Relaxed structures: Fd-3m ZnAl2O4(100) on Fd-3m MgAl2O4(100)

1 cell of ZnAl2O4(100) on 1 of MgAl2O4(100), with [011] along [011]; the film is strained by +0.0% and +0.0% in the plane and +0.2% along its normal. The learned potential PET-MAD placed the film on the substrate, for up to three pairs of terminations. DFT then relaxed up to 6 Å on each side of the interface, with the rest of the substrate held and the rest of the film rigid, and the same atoms of each slab alone.

The interface (36 Al, 9 Mg, 72 O and 9 Zn atoms), relaxed in r2SCAN+rVV10:
126
Lattice="5.7005 0 0 0 5.7005 0 0 0 50.4" pbc="T T F"
O 1.285 3.203 6.655
O 4.088 4.568 7.204
Al 5.66 3.941 7.289
Mg 2.751 3.095 7.826
O 5.614 1.124 8.899
Al 4.183 5.614 8.938
O 2.785 1.272 9.005
O 0.094 4.374 9.029
Al 1.347 0.054 9.263
O 2.715 4.439 9.275
Mg 0.008 2.702 10.069
O 4.086 0.012 10.948
O 1.56 0.078 11.067
Al 2.87 1.448 11.092
Al 2.835 4.282 11.112
O 1.573 2.844 11.215
O 4.125 2.849 11.192
Mg 5.639 5.698 12.114
O 2.85 1.578 13.006
O 2.85 4.122 13.006
Al 1.425 2.85 13.114
Al 4.275 2.85 13.114
O 0 1.578 13.222
O 0 4.122 13.222
Mg 2.85 0 14.122
O 1.272 2.85 15.021
O 4.429 2.85 15.021
Al 0 1.425 15.13
Al 0 4.275 15.13
O 1.272 0 15.238
O 4.429 0 15.238
Mg 2.85 2.85 16.137
O 0 1.272 17.037
O 0 4.429 17.037
Al 1.425 0 17.145
Al 4.275 0 17.145
O 2.85 1.272 17.253
O 2.85 4.429 17.253
Mg 0 2.85 18.153
O 1.578 0 19.052
O 4.122 0 19.052
Al 2.85 1.425 19.16
Al 2.85 4.275 19.16
O 1.578 2.85 19.269
O 4.122 2.85 19.269
Mg 0 0 20.168
O 2.85 1.578 21.067
O 2.85 4.123 21.067
Al 1.426 2.85 21.176
Al 4.275 2.85 21.176
O 0 1.579 21.284
O 0 4.122 21.284
Mg 2.851 0 22.185
O 1.274 2.851 23.083
O 4.428 2.851 23.083
Al 0 1.429 23.189
Al 0.001 4.272 23.189
O 1.27 0.001 23.302
O 4.431 0.001 23.302
Mg 2.851 2.851 24.209
O 0.001 1.268 25.096
O 0 4.434 25.096
Al 1.427 0.001 25.207
Al 4.274 0.001 25.207
O 2.851 1.269 25.319
O 2.851 4.433 25.319
Zn 0.001 2.851 26.223
O 1.584 0.001 27.11
O 4.117 0.001 27.111
Al 2.851 1.422 27.22
Al 2.85 4.28 27.22
O 1.587 2.851 27.335
O 4.115 2.852 27.335
Zn 0.001 0.001 28.23
O 2.852 1.586 29.123
O 2.851 4.117 29.123
Al 1.427 2.85 29.238
Al 4.276 2.853 29.236
O 5.699 1.586 29.352
O 0.003 4.117 29.352
Zn 2.851 0.001 30.245
O 1.27 2.838 31.138
O 4.432 2.865 31.135
Al 0 1.426 31.256
Al 0 4.276 31.255
O 4.431 0.015 31.376
O 1.27 5.689 31.374
Zn 2.852 2.85 32.265
O 0.014 1.268 33.156
O 5.688 4.431 33.155
Al 1.427 0.001 33.275
Al 4.277 0 33.275
O 2.865 1.269 33.394
O 2.837 4.43 33.394
Zn 0.001 2.849 34.283
O 1.582 0.015 35.173
O 4.12 5.689 35.175
Al 2.85 1.426 35.293
Al 2.85 4.277 35.293
O 4.12 2.838 35.412
O 1.581 2.865 35.413
Zn 0.002 0 36.302
O 2.838 1.581 37.192
O 2.864 4.119 37.193
Al 1.427 2.85 37.313
Al 4.277 2.851 37.312
O 5.688 1.58 37.432
O 0.015 4.119 37.431
Zn 2.771 5.7 38.315
O 1.267 2.845 39.225
O 4.431 2.841 39.217
O 4.426 0.032 39.347
Al 0.015 1.431 39.327
Al 0.006 4.278 39.328
O 1.233 0.009 39.492
Zn 2.839 2.703 40.351
Al 4.173 0.014 41.134
O 5.588 4.435 41.194
O 5.609 1.27 41.352
O 2.926 4.368 41.418
O 2.803 1.141 41.478
Al 1.341 5.675 41.56
Zn 5.226 2.896 42.387
Al 2.738 4.087 43.193
O 1.354 5.044 43.282
O 4.07 3.27 43.772

The strained slab of Fd-3m ZnAl2O4(100) alone (18 Al, 36 O and 9 Zn atoms), relaxed in r2SCAN+rVV10:
63
Lattice="5.7005 0 0 0 5.7005 0 0 0 32" pbc="T T F"
O 5.304 1.185 6.519
O 3.408 4.238 6.988
Al 4.43 5.574 7.061
Zn 5.679 2.335 7.902
Al 2.862 4.196 8.725
O 1.707 5.665 8.823
O 4.178 0.063 8.854
O 1.579 2.758 8.952
Al 2.842 1.325 9.149
O 4.121 2.74 9.076
Zn 0.137 5.691 9.932
O 2.846 4.081 10.789
O 2.829 1.579 10.937
Al 1.422 2.865 10.957
Al 4.277 2.858 10.952
O 0.009 1.583 11.07
O 0.007 4.117 11.06
Zn 2.852 5.623 11.966
O 1.271 2.84 12.856
O 4.433 2.867 12.854
Al 0 1.428 12.974
Al 0.001 4.278 12.974
O 4.432 0.016 13.094
O 1.27 5.69 13.092
Zn 2.853 2.852 13.983
O 0.014 1.27 14.874
O 5.689 4.433 14.873
Al 1.427 0.003 14.993
Al 4.277 0.001 14.993
O 2.866 1.271 15.112
O 2.838 4.432 15.112
Zn 0.001 2.851 16.002
O 1.583 0.017 16.891
O 4.121 5.691 16.893
Al 2.851 1.427 17.011
Al 2.851 4.278 17.011
O 4.12 2.84 17.13
O 1.582 2.867 17.131
Zn 0.002 0.002 18.02
O 2.838 1.583 18.91
O 2.864 4.12 18.911
Al 1.427 2.852 19.031
Al 4.277 2.853 19.03
O 5.688 1.582 19.15
O 0.016 4.121 19.149
Zn 2.772 0.001 20.032
O 1.268 2.846 20.944
O 4.431 2.842 20.935
Al 0.016 1.433 21.045
Al 0.006 4.279 21.046
O 4.426 0.034 21.065
O 1.234 0.01 21.21
Zn 2.84 2.704 22.069
Al 4.173 0.015 22.852
O 5.588 4.436 22.912
O 5.609 1.272 23.07
O 2.927 4.369 23.137
O 2.804 1.143 23.196
Al 1.341 5.677 23.279
Zn 5.227 2.898 24.105
Al 2.738 4.088 24.911
O 1.354 5.045 25
O 4.071 3.271 25.49

The interface (36 Al, 9 Mg, 72 O and 9 Zn atoms), relaxed in r2SCAN+rVV10:
126
Lattice="5.7005 0 0 0 5.7005 0 0 0 50.4" pbc="T T F"
O 1.285 3.203 6.683
O 4.088 4.568 7.231
Al 5.66 3.941 7.316
Mg 2.751 3.095 7.854
O 5.614 1.124 8.927
O 2.785 1.272 9.033
Al 4.183 5.614 8.966
O 0.094 4.374 9.057
Al 1.347 0.054 9.291
O 2.715 4.439 9.303
Mg 0.008 2.702 10.097
O 4.086 0.012 10.976
O 1.56 0.078 11.095
Al 2.87 1.448 11.12
Al 2.835 4.282 11.14
O 1.573 2.844 11.243
O 4.125 2.849 11.22
Mg 5.639 5.698 12.142
O 2.85 1.578 13.034
O 2.85 4.122 13.034
Al 1.425 2.85 13.142
Al 4.275 2.85 13.142
O 0 1.578 13.25
O 0 4.122 13.25
Mg 2.85 0 14.15
O 1.272 2.85 15.049
O 4.429 2.85 15.049
Al 0 1.425 15.157
Al 0 4.275 15.157
O 1.272 0 15.266
O 4.429 0 15.266
Mg 2.85 2.85 16.165
O 0 1.272 17.064
O 0 4.429 17.064
Al 1.425 0 17.173
Al 4.275 0 17.173
O 2.85 1.272 17.281
O 2.85 4.429 17.281
Mg 0 2.85 18.181
O 1.578 0 19.08
O 4.122 0 19.08
Al 2.85 1.425 19.188
Al 2.85 4.275 19.188
O 1.578 2.85 19.297
O 4.122 2.85 19.297
Mg 0 0 20.199
O 2.85 1.581 21.107
O 2.85 4.12 21.106
Al 1.408 2.85 21.19
Al 4.293 2.851 21.19
O 0 1.573 21.309
O 0 4.128 21.309
Mg 2.851 0 22.225
O 1.24 2.851 23.087
O 4.461 2.851 23.087
O 1.251 0.001 23.343
O 4.45 0.001 23.343
Al 0.001 1.435 23.262
Al 0 4.267 23.262
Mg 2.85 2.851 24.03
Al 1.472 0.001 25.226
Al 4.229 0.001 25.226
O 0.001 1.282 25.234
O 2.851 1.282 25.22
O 0.001 4.42 25.234
O 2.851 4.42 25.22
Zn 2.851 2.851 26.476
O 1.25 0.001 27.112
O 4.453 0.002 27.113
Al 0.002 1.427 27.184
Al 0.001 4.276 27.184
O 1.228 2.852 27.377
O 4.474 2.851 27.377
Zn 2.851 0.002 28.234
O 0.001 1.58 29.142
O 0.001 4.123 29.142
Al 1.406 2.853 29.27
Al 4.296 2.85 29.269
O 2.849 1.589 29.36
O 2.854 4.115 29.36
Zn 0.002 0.002 30.255
O 4.12 2.838 31.154
O 1.582 2.865 31.156
Al 2.852 1.427 31.274
Al 2.853 4.277 31.274
O 1.583 0.015 31.393
O 4.121 5.689 31.394
Zn 0 2.853 32.283
O 2.865 1.272 33.173
O 2.839 4.435 33.174
Al 1.426 0.002 33.293
Al 4.276 0.003 33.294
O 0.015 1.273 33.413
O 5.687 4.434 33.412
Zn 2.852 2.854 34.302
O 4.433 0.014 35.194
O 1.27 5.688 35.191
Al 0.002 1.427 35.312
Al 0.002 4.277 35.312
O 1.271 2.838 35.431
O 4.433 2.865 35.43
Zn 2.85 0.002 36.321
O 5.689 1.585 37.212
O 0.015 4.122 37.211
Al 1.426 2.853 37.331
Al 4.276 2.852 37.33
O 2.837 1.584 37.45
O 2.865 4.123 37.45
Zn 5.624 5.698 38.319
O 4.102 2.837 39.247
O 1.563 2.858 39.234
Al 2.815 1.409 39.33
Al 2.865 4.252 39.364
O 1.549 5.617 39.377
O 4.079 5.693 39.487
Zn 5.694 3.031 40.354
O 2.7 1.25 41.148
Al 1.335 5.644 41.184
O 0.092 1.331 41.416
O 2.793 4.439 41.426
Al 4.178 0.115 41.531
O 5.6 4.584 41.551
Zn 2.71 2.639 42.571
Al 5.632 1.929 43.101
O 4.097 1.202 43.208
O 1.272 2.651 43.74

The strained slab of Fd-3m ZnAl2O4(100) alone (18 Al, 36 O and 9 Zn atoms), relaxed in r2SCAN+rVV10:
63
Lattice="5.7005 0 0 0 5.7005 0 0 0 32" pbc="T T F"
O 3.086 4.443 6.553
O 4.533 1.614 7.082
Al 3.812 0.079 7.197
Zn 3.063 2.998 7.721
O 1.118 0.092 8.746
Al 5.595 1.519 8.783
O 1.264 2.914 8.899
O 4.377 5.614 8.898
O 4.448 2.993 9.145
Al 0.051 4.365 9.125
Zn 2.667 5.699 9.941
O 0.006 1.62 10.803
Al 1.444 2.833 10.938
O 0.07 4.138 10.929
Al 4.288 2.869 10.973
O 2.849 1.585 11.058
O 2.846 4.128 11.079
Zn 0.002 0.076 11.976
O 4.122 2.84 12.857
O 1.583 2.867 12.86
Al 2.854 1.429 12.977
Al 2.854 4.279 12.978
O 1.584 0.017 13.096
O 4.123 5.691 13.098
Zn 0.002 2.855 13.987
O 2.866 1.274 14.877
O 2.84 4.437 14.878
Al 1.427 0.004 14.996
Al 4.277 0.005 14.997
O 0.016 1.275 15.116
O 5.689 4.436 15.116
Zn 2.853 2.856 16.006
O 4.434 0.016 16.897
O 1.271 5.69 16.895
Al 0.004 1.429 17.015
Al 0.003 4.279 17.015
O 1.272 2.84 17.135
O 4.434 2.867 17.134
Zn 2.852 0.004 18.024
O 5.69 1.587 18.915
O 0.016 4.124 18.914
Al 1.427 2.855 19.035
Al 4.277 2.854 19.034
O 2.838 1.586 19.153
O 2.866 4.125 19.154
Zn 5.625 0 20.023
O 1.564 2.86 20.937
Al 2.816 1.411 21.033
O 4.103 2.839 20.95
Al 2.866 4.254 21.068
O 1.55 5.619 21.081
O 4.08 5.695 21.19
Zn 5.695 3.033 22.058
O 2.701 1.252 22.851
Al 1.336 5.646 22.888
O 0.093 1.333 23.119
O 2.795 4.441 23.13
Al 4.179 0.117 23.235
O 5.601 4.586 23.254
Zn 2.711 2.641 24.275
Al 5.633 1.931 24.804
O 4.098 1.204 24.912
O 1.273 2.654 25.444
